Relaxed structures from a DFT study of the reaction SiCl2(g) + Cl* → SiCl3* (insertion in a surface bond) at a surface Si atom on Cl-covered Si(001)-2×1, with one C atom just under the site

They can include metastable forms and reference structures, such as a clean host or a free molecule. Learned potentials proposed many of the starting structures, and made any amorphous part.

A slab (CCl18H32Si112), relaxed in r2SCAN+rVV10 with the first 64 atoms held:
163
Lattice="15.3748 0 0 0 15.3748 0 0 0 27.5" pbc="T T F"
H 1.922 0.789 6
H 5.766 0.789 6
H 9.609 0.789 6
H 13.453 0.789 6
H 1.922 3.055 6
H 5.766 3.055 6
H 9.609 3.055 6
H 13.453 3.055 6
H 1.922 4.633 6
H 5.766 4.633 6
H 9.609 4.633 6
H 13.453 4.633 6
H 1.922 6.899 6
H 5.766 6.899 6
H 9.609 6.899 6
H 13.453 6.899 6
H 1.922 8.476 6
H 5.766 8.476 6
H 9.609 8.476 6
H 13.453 8.476 6
H 1.922 10.742 6
H 5.766 10.742 6
H 9.609 10.742 6
H 13.453 10.742 6
H 1.922 12.32 6
H 5.766 12.32 6
H 9.609 12.32 6
H 13.453 12.32 6
H 1.922 14.586 6
H 5.766 14.586 6
H 9.609 14.586 6
H 13.453 14.586 6
Si 1.922 1.922 6.968
Si 5.766 1.922 6.968
Si 9.609 1.922 6.968
Si 13.453 1.922 6.968
Si 1.922 5.766 6.968
Si 5.766 5.766 6.968
Si 9.609 5.766 6.968
Si 13.453 5.766 6.968
Si 1.922 9.609 6.968
Si 5.766 9.609 6.968
Si 9.609 9.609 6.968
Si 13.453 9.609 6.968
Si 1.922 13.453 6.968
Si 5.766 13.453 6.968
Si 9.609 13.453 6.968
Si 13.453 13.453 6.968
Si 0 1.922 8.327
Si 3.844 1.922 8.327
Si 7.687 1.922 8.327
Si 11.531 1.922 8.327
Si 0 5.766 8.327
Si 3.844 5.766 8.327
Si 7.687 5.766 8.327
Si 11.531 5.766 8.327
Si 0 9.609 8.327
Si 3.844 9.609 8.327
Si 7.687 9.609 8.327
Si 11.531 9.609 8.327
Si 0 13.453 8.327
Si 3.844 13.453 8.327
Si 7.687 13.453 8.327
Si 11.531 13.453 8.327
Si 15.332 0.002 9.691
Si 7.656 3.838 9.67
Si 15.362 3.847 9.689
Si 3.9 3.858 9.697
Si 11.558 3.857 9.693
Si 3.9 7.672 9.697
Si 7.656 7.693 9.67
Si 11.558 7.674 9.692
Si 15.363 7.684 9.689
Si 3.86 11.535 9.676
Si 7.646 11.534 9.676
Si 11.563 11.535 9.681
Si 15.332 11.529 9.691
Si 3.86 15.371 9.676
Si 7.646 15.372 9.677
Si 11.561 15.371 9.682
Si 9.603 11.552 10.94
Si 9.601 15.356 10.945
Si 1.914 0.002 10.965
Si 1.949 3.853 10.974
Si 9.587 3.862 10.964
Si 1.949 7.678 10.974
Si 9.588 7.666 10.963
Si 1.914 11.529 10.965
Si 13.438 0.007 11.137
Si 13.46 3.842 11.11
Si 5.806 3.875 11.145
Si 5.806 7.654 11.144
Si 13.461 7.689 11.11
Si 5.748 11.543 11.099
Si 13.439 11.524 11.137
Si 5.748 15.363 11.1
Si 9.598 1.91 12.233
Si 9.603 9.623 12.225
Si 1.922 1.924 12.288
Si 2.041 5.766 12.314
Si 9.447 5.764 12.339
Si 1.923 9.607 12.288
Si 1.907 13.453 12.285
Si 9.588 13.452 12.293
Si 5.736 1.913 12.47
Si 13.43 1.941 12.535
Si 13.472 5.766 12.49
Si 5.734 9.617 12.467
Si 13.43 9.59 12.535
Si 5.753 13.453 12.511
Si 13.431 13.453 12.532
Si 6.085 5.765 12.616
C 7.872 5.764 13.55
Si 7.75 2.005 13.667
Si 0.141 5.765 13.74
Si 11.419 5.765 13.71
Si 7.754 9.531 13.652
Si 0.091 1.931 13.767
Si 3.752 1.925 13.771
Si 11.382 1.951 13.763
Si 3.927 5.766 13.815
Si 0.091 9.6 13.766
Si 3.752 9.606 13.772
Si 11.38 9.581 13.761
Si 0.081 13.452 13.771
Si 3.738 13.453 13.761
Si 7.758 13.451 13.782
Si 11.407 13.452 13.783
Si 8.259 4.144 14.595
Si 8.26 7.39 14.571
Si 10.666 3.91 14.9
Si 10.664 7.621 14.897
Si 0.706 0.005 14.978
Si 3.127 0 14.978
Si 10.779 0.023 14.976
Si 8.359 0.08 14.961
Si 0.738 3.855 14.968
Si 3.166 3.856 14.997
Si 0.736 7.676 14.966
Si 3.163 7.675 14.998
Si 8.359 11.447 14.962
Si 0.706 11.526 14.979
Si 3.127 11.531 14.979
Si 10.778 11.507 14.977
Cl 7.32 4.131 16.429
Cl 7.259 7.454 16.386
Cl 0.001 0.007 16.912
Cl 11.478 0.027 16.912
Cl 7.651 0.101 16.893
Cl 11.12 3.876 16.907
Cl 15.37 3.861 16.889
Cl 11.101 7.675 16.909
Cl 15.364 7.669 16.886
Cl 7.652 11.402 16.893
Cl 0 11.522 16.912
Cl 3.825 11.542 16.914
Cl 11.474 11.499 16.913
Cl 3.825 15.365 16.914
Cl 3.767 3.811 16.964
Cl 3.754 7.724 16.968
Si 8.308 6.429 19.171
Cl 6.281 6.04 19.528
Cl 8.434 8.441 19.724

A slab (CCl18H32Si112), relaxed in r2SCAN+rVV10 with the first 64 atoms held:
163
Lattice="15.3748 0 0 0 15.3748 0 0 0 27.5" pbc="T T F"
H 1.922 0.789 6
H 5.766 0.789 6
H 9.609 0.789 6
H 13.453 0.789 6
H 1.922 3.055 6
H 5.766 3.055 6
H 9.609 3.055 6
H 13.453 3.055 6
H 1.922 4.633 6
H 5.766 4.633 6
H 9.609 4.633 6
H 13.453 4.633 6
H 1.922 6.899 6
H 5.766 6.899 6
H 9.609 6.899 6
H 13.453 6.899 6
H 1.922 8.476 6
H 5.766 8.476 6
H 9.609 8.476 6
H 13.453 8.476 6
H 1.922 10.742 6
H 5.766 10.742 6
H 9.609 10.742 6
H 13.453 10.742 6
H 1.922 12.32 6
H 5.766 12.32 6
H 9.609 12.32 6
H 13.453 12.32 6
H 1.922 14.586 6
H 5.766 14.586 6
H 9.609 14.586 6
H 13.453 14.586 6
Si 1.922 1.922 6.968
Si 5.766 1.922 6.968
Si 9.609 1.922 6.968
Si 13.453 1.922 6.968
Si 1.922 5.766 6.968
Si 5.766 5.766 6.968
Si 9.609 5.766 6.968
Si 13.453 5.766 6.968
Si 1.922 9.609 6.968
Si 5.766 9.609 6.968
Si 9.609 9.609 6.968
Si 13.453 9.609 6.968
Si 1.922 13.453 6.968
Si 5.766 13.453 6.968
Si 9.609 13.453 6.968
Si 13.453 13.453 6.968
Si 0 1.922 8.327
Si 3.844 1.922 8.327
Si 7.687 1.922 8.327
Si 11.531 1.922 8.327
Si 0 5.766 8.327
Si 3.844 5.766 8.327
Si 7.687 5.766 8.327
Si 11.531 5.766 8.327
Si 0 9.609 8.327
Si 3.844 9.609 8.327
Si 7.687 9.609 8.327
Si 11.531 9.609 8.327
Si 0 13.453 8.327
Si 3.844 13.453 8.327
Si 7.687 13.453 8.327
Si 11.531 13.453 8.327
Si 15.332 0.002 9.691
Si 7.656 3.838 9.67
Si 15.362 3.847 9.689
Si 3.9 3.858 9.697
Si 11.558 3.857 9.693
Si 3.9 7.672 9.697
Si 7.656 7.693 9.67
Si 11.558 7.674 9.692
Si 15.363 7.684 9.689
Si 3.86 11.535 9.676
Si 7.646 11.534 9.676
Si 11.563 11.535 9.681
Si 15.332 11.529 9.691
Si 3.86 15.371 9.676
Si 7.646 15.372 9.677
Si 11.561 15.371 9.683
Si 9.603 11.553 10.94
Si 9.601 15.357 10.945
Si 1.914 0.002 10.965
Si 1.949 3.853 10.974
Si 9.587 3.862 10.964
Si 1.949 7.678 10.974
Si 9.588 7.666 10.963
Si 1.914 11.529 10.965
Si 13.438 0.007 11.137
Si 13.461 3.842 11.11
Si 5.807 3.875 11.145
Si 5.806 7.654 11.144
Si 13.461 7.689 11.11
Si 5.748 11.543 11.099
Si 13.439 11.524 11.137
Si 5.749 15.363 11.1
Si 9.597 1.911 12.235
Si 9.602 9.623 12.224
Si 1.922 1.924 12.288
Si 2.041 5.766 12.313
Si 9.447 5.764 12.34
Si 1.923 9.607 12.288
Si 1.907 13.453 12.285
Si 9.588 13.453 12.293
Si 5.736 1.913 12.47
Si 13.43 1.941 12.536
Si 13.473 5.766 12.489
Si 5.734 9.617 12.466
Si 13.431 9.59 12.534
Si 5.753 13.453 12.511
Si 13.431 13.453 12.532
Si 6.085 5.764 12.617
C 7.872 5.763 13.55
Si 7.749 2.006 13.669
Si 0.142 5.765 13.74
Si 11.419 5.765 13.709
Si 7.753 9.531 13.653
Si 0.091 1.931 13.767
Si 3.752 1.925 13.77
Si 11.382 1.952 13.764
Si 3.928 5.766 13.815
Si 0.091 9.6 13.766
Si 3.752 9.606 13.772
Si 11.381 9.582 13.76
Si 0.081 13.452 13.772
Si 3.738 13.453 13.761
Si 7.758 13.451 13.781
Si 11.407 13.452 13.783
Si 8.261 4.145 14.597
Si 8.261 7.391 14.571
Si 10.667 3.911 14.9
Si 10.666 7.622 14.895
Si 0.706 0.005 14.978
Si 3.127 0 14.978
Si 10.779 0.023 14.976
Si 8.359 0.08 14.962
Si 0.739 3.855 14.968
Si 3.167 3.856 14.996
Si 0.736 7.676 14.966
Si 3.164 7.675 14.998
Si 8.359 11.448 14.962
Si 0.706 11.526 14.979
Si 3.127 11.531 14.979
Si 10.778 11.508 14.977
Cl 7.329 4.133 16.435
Cl 7.259 7.45 16.386
Cl 0.002 0.007 16.913
Cl 11.477 0.027 16.912
Cl 7.652 0.1 16.894
Cl 11.123 3.877 16.906
Cl 15.373 3.861 16.889
Cl 11.112 7.677 16.905
Cl 15.366 7.669 16.887
Cl 7.653 11.404 16.893
Cl 0.002 11.523 16.913
Cl 3.827 11.542 16.914
Cl 11.474 11.499 16.913
Cl 3.825 15.364 16.913
Cl 3.77 3.81 16.962
Cl 3.756 7.724 16.968
Si 8.352 6.451 19.179
Cl 6.331 6.054 19.556
Cl 8.466 8.474 19.693
